Relaxed structures: I41md NbP(101) on P63/mmc Hf3Al3C5(0001)

2 cells of NbP(101) on 4 of Hf3Al3C5(0001), with [010] along [11-20]; the film is strained by −0.7% and −3.4% in the plane and +1.7% along its normal. The learned potential PET-MAD placed the film on the substrate, for up to three pairs of terminations. DFT then relaxed up to 6 Å on each side of the interface, with the rest of the substrate held and the rest of the film rigid, and the same atoms of each slab alone.

The interface (12 Al, 20 C, 12 Hf, 16 Nb and 16 P atoms), relaxed in r2SCAN+rVV10:
76
Lattice="3.3123 0 0 0 11.474 0 0 0 40.32" pbc="T T F"
Al 1.653 2.866 7.187
Al 3.309 5.735 7.187
Al 1.653 8.603 7.187
Al 3.309 11.472 7.187
C 1.653 0.953 7.407
C 3.31 3.822 7.407
C 1.653 6.69 7.407
C 3.31 9.559 7.407
Al 1.658 0.957 9.367
Al 0.002 3.826 9.367
Al 1.658 6.694 9.367
Al 0.002 9.563 9.367
C 0 0.001 10.277
C 1.657 2.869 10.277
C 0 5.738 10.277
C 1.657 8.606 10.277
Hf 3.312 1.911 11.659
Hf 1.656 4.78 11.659
Hf 3.312 7.649 11.659
Hf 1.656 10.517 11.659
C 1.656 0.956 12.955
C 0 3.825 12.955
C 1.656 6.693 12.955
C 0 9.562 12.955
Hf 1.656 2.87 14.312
Hf 3.312 5.738 14.287
Hf 1.656 8.605 14.287
Hf 3.312 11.471 14.285
C 3.312 7.648 15.615
C 1.655 10.532 15.625
C 3.312 1.916 15.685
C 1.655 4.765 15.666
Hf 1.655 0.895 16.922
Hf 1.655 6.704 16.906
Hf 3.312 9.556 16.924
Hf 3.311 3.868 16.955
C 1.655 8.611 18.247
C 3.311 5.744 18.325
C 3.311 11.435 18.348
C 1.654 2.926 18.547
Al 3.31 1.891 19.111
Al 3.311 7.626 19.136
Al 1.655 4.922 19.322
Al 1.655 10.44 19.316
P 1.65 6.896 21.107
P 3.307 1.105 21.307
Nb 1.651 2.909 21.585
Nb 3.306 8.657 21.697
Nb 3.305 5.491 22.399
Nb 1.65 11.196 22.459
P 3.306 3.245 23.434
P 1.65 8.954 23.509
P 3.306 0.15 24.308
P 1.649 5.864 24.257
Nb 1.65 1.941 24.849
Nb 3.306 7.645 24.862
Nb 3.306 4.553 25.63
Nb 1.65 10.296 25.652
P 3.305 2.312 26.74
P 1.649 8.049 26.74
P 1.649 4.96 27.517
P 3.305 10.697 27.517
Nb 1.651 0.995 28.098
Nb 3.307 6.732 28.098
Nb 3.307 3.639 28.886
Nb 1.651 9.376 28.886
P 3.305 1.379 29.968
P 1.649 7.116 29.968
P 1.651 4.022 30.797
P 3.307 9.759 30.797
Nb 1.651 0.1 31.361
Nb 3.307 5.837 31.361
Nb 3.309 2.644 32.021
Nb 1.653 8.381 32.021
P 3.298 0.576 33.246
P 1.642 6.313 33.246

The strained slab of I41md NbP(101) alone (16 Nb and 16 P atoms), relaxed in r2SCAN+rVV10:
32
Lattice="3.3123 0 0 0 11.474 0 0 0 25.6" pbc="T T F"
P 3.299 1.079 6.756
P 1.643 6.816 6.757
Nb 1.643 2.832 7.29
Nb 3.299 8.569 7.29
Nb 3.3 5.494 8.055
Nb 1.643 11.232 8.055
P 3.299 3.232 9.088
P 1.643 8.969 9.088
P 3.3 0.127 9.917
P 1.643 5.864 9.917
Nb 1.643 1.912 10.467
Nb 3.299 7.649 10.467
Nb 3.3 4.54 11.261
Nb 1.643 10.277 11.261
P 3.299 2.297 12.362
P 1.643 8.034 12.362
P 1.643 4.945 13.139
P 3.299 10.682 13.139
Nb 1.644 0.98 13.719
Nb 3.3 6.717 13.719
Nb 3.3 3.624 14.507
Nb 1.644 9.361 14.507
P 3.299 1.364 15.589
P 1.643 7.101 15.589
P 1.645 4.006 16.418
P 3.301 9.743 16.418
Nb 1.645 0.084 16.983
Nb 3.301 5.821 16.983
Nb 3.303 2.628 17.642
Nb 1.647 8.366 17.642
P 3.292 0.56 18.867
P 1.635 6.297 18.867

The interface (12 Al, 20 C, 12 Hf, 16 Nb and 16 P atoms), relaxed in r2SCAN+rVV10:
76
Lattice="3.3123 0 0 0 11.474 0 0 0 40.32" pbc="T T F"
Al 1.653 2.866 7.366
Al 3.309 5.735 7.366
Al 1.653 8.603 7.366
Al 3.309 11.472 7.366
C 1.653 0.953 7.586
C 3.31 3.822 7.586
C 1.653 6.69 7.586
C 3.31 9.559 7.586
Al 1.658 0.957 9.546
Al 0.002 3.826 9.546
Al 1.658 6.694 9.546
Al 0.002 9.563 9.546
C 0 0.001 10.455
C 1.657 2.869 10.455
C 0 5.738 10.455
C 1.657 8.606 10.455
Hf 3.312 1.911 11.838
Hf 1.656 4.78 11.838
Hf 3.312 7.649 11.838
Hf 1.656 10.517 11.838
C 1.656 0.956 13.134
C 0 3.825 13.134
C 1.656 6.693 13.134
C 0 9.562 13.134
Hf 0.001 0 14.473
Hf 1.657 2.868 14.471
Hf 3.312 5.738 14.473
Hf 1.655 8.605 14.471
C 3.311 1.914 15.826
C 1.653 4.779 15.835
C 0.002 7.652 15.828
C 1.66 10.515 15.834
Hf 1.656 0.962 17.116
Hf 0.004 3.819 17.104
Hf 1.658 6.704 17.116
Hf 3.307 9.56 17.109
C 3.309 0.018 18.539
C 0.001 5.757 18.544
C 1.63 2.848 18.552
C 1.685 8.588 18.556
Al 1.673 4.771 19.334
Al 3.249 1.913 19.443
Al 1.631 10.506 19.355
Al 0.072 7.656 19.452
P 0.786 4.348 21.414
P 2.652 10.072 21.388
P 2.63 1.729 21.882
P 0.789 7.464 21.887
Nb 2.472 5.71 22.687
Nb 0.956 11.443 22.671
Nb 0.933 2.992 23.404
Nb 2.488 8.735 23.401
P 0.851 5.218 24.532
P 2.573 10.958 24.526
P 2.559 2.579 25.29
P 0.864 8.317 25.287
Nb 0.9 0.797 25.875
Nb 2.523 6.535 25.877
Nb 0.883 3.893 26.659
Nb 2.539 9.63 26.659
P 2.54 0.4 27.76
P 0.883 6.137 27.76
P 2.539 3.563 28.552
P 0.883 9.3 28.552
Nb 0.884 1.761 29.075
Nb 2.54 7.498 29.075
Nb 0.884 4.846 29.959
Nb 2.54 10.583 29.959
P 2.541 1.409 30.907
P 0.885 7.146 30.907
P 2.54 4.44 31.942
P 0.884 10.177 31.942
Nb 0.886 2.581 32.304
Nb 2.542 8.318 32.304
Nb 2.541 0.223 32.969
Nb 0.884 5.96 32.969

The strained slab of I41md NbP(101) alone (16 Nb and 16 P atoms), relaxed in r2SCAN+rVV10:
32
Lattice="3.3123 0 0 0 11.474 0 0 0 25.6" pbc="T T F"
P 0.889 4.163 6.976
P 2.545 9.9 6.976
P 2.546 1.674 7.724
P 0.89 7.411 7.724
Nb 2.546 5.579 8.239
Nb 0.89 11.316 8.239
Nb 0.89 2.959 9.072
Nb 2.546 8.696 9.072
P 0.89 5.224 10.157
P 2.546 10.961 10.157
P 2.546 2.59 10.994
P 0.89 8.327 10.994
Nb 0.89 0.804 11.547
Nb 2.546 6.541 11.547
Nb 0.89 3.911 12.334
Nb 2.546 9.648 12.334
P 2.546 0.418 13.435
P 0.89 6.155 13.435
P 2.546 3.581 14.227
P 0.889 9.318 14.227
Nb 0.891 1.779 14.75
Nb 2.547 7.516 14.75
Nb 0.891 4.864 15.635
Nb 2.547 10.601 15.635
P 2.547 1.427 16.582
P 0.891 7.164 16.582
P 2.547 4.458 17.617
P 0.891 10.195 17.617
Nb 0.892 2.599 17.979
Nb 2.548 8.336 17.979
Nb 2.547 0.241 18.644
Nb 0.891 5.978 18.644

The interface (12 Al, 20 C, 12 Hf, 16 Nb and 16 P atoms), relaxed in r2SCAN+rVV10:
76
Lattice="3.3123 0 0 0 11.474 0 0 0 40.32" pbc="T T F"
Al 0.004 1.913 7.37
Al 1.661 4.782 7.37
Al 0.004 7.65 7.37
Al 1.661 10.519 7.37
C 0.005 -0.001 7.907
C 1.661 2.868 7.907
C 0.005 5.736 7.907
C 1.661 8.605 7.907
Hf 1.655 0.956 9.581
Hf 3.312 3.824 9.581
Hf 1.655 6.693 9.581
Hf 3.312 9.561 9.581
C 3.311 1.911 10.778
C 1.655 4.779 10.778
C 3.311 7.648 10.778
C 1.655 10.516 10.778
Hf 0 0 12.144
Hf 1.656 2.869 12.144
Hf 0 5.737 12.144
Hf 1.656 8.605 12.144
C 1.656 0.956 13.501
C 0 3.825 13.501
C 1.656 6.693 13.501
C 0 9.562 13.501
Hf 0.018 1.927 14.694
Hf 3.294 7.664 14.694
Hf 1.644 4.768 14.754
Hf 1.668 10.505 14.754
C 1.613 2.878 16.166
C 1.7 8.615 16.166
C 3.236 5.736 16.355
C 0.076 11.473 16.356
Al 1.747 1.055 16.952
Al 3.231 3.72 17.042
Al 1.565 6.792 16.952
Al 0.081 9.457 17.042
Al 3.17 5.733 18.674
Al 0.142 11.47 18.675
C 1.788 0.995 18.965
C 3.033 3.855 19.014
C 1.524 6.732 18.964
C 0.28 9.591 19.014
Al 1.372 2.888 19.448
Al 1.94 8.625 19.448
P 2.179 0.517 20.763
P 1.134 6.254 20.763
Nb 2.802 4.353 21.295
Nb 0.511 10.09 21.295
Nb 0.711 1.822 22.227
Nb 2.602 7.559 22.227
P 0.993 4.075 23.203
P 2.319 9.812 23.203
P 0.892 7.132 24.05
P 2.42 1.395 24.05
Nb 2.566 5.355 24.619
Nb 0.747 11.092 24.619
Nb 0.807 2.719 25.39
Nb 2.506 8.456 25.39
P 0.828 4.96 26.495
P 2.484 10.697 26.495
P 2.484 2.312 27.273
P 0.828 8.049 27.273
Nb 0.829 0.54 27.853
Nb 2.485 6.277 27.853
Nb 0.829 3.633 28.641
Nb 2.485 9.37 28.641
P 2.484 0.156 29.723
P 0.828 5.893 29.723
P 2.486 3.251 30.552
P 0.83 8.988 30.552
Nb 0.83 1.436 31.116
Nb 2.486 7.173 31.116
Nb 0.832 4.628 31.776
Nb 2.488 10.366 31.776
P 2.477 0.96 33.001
P 0.821 6.697 33.001
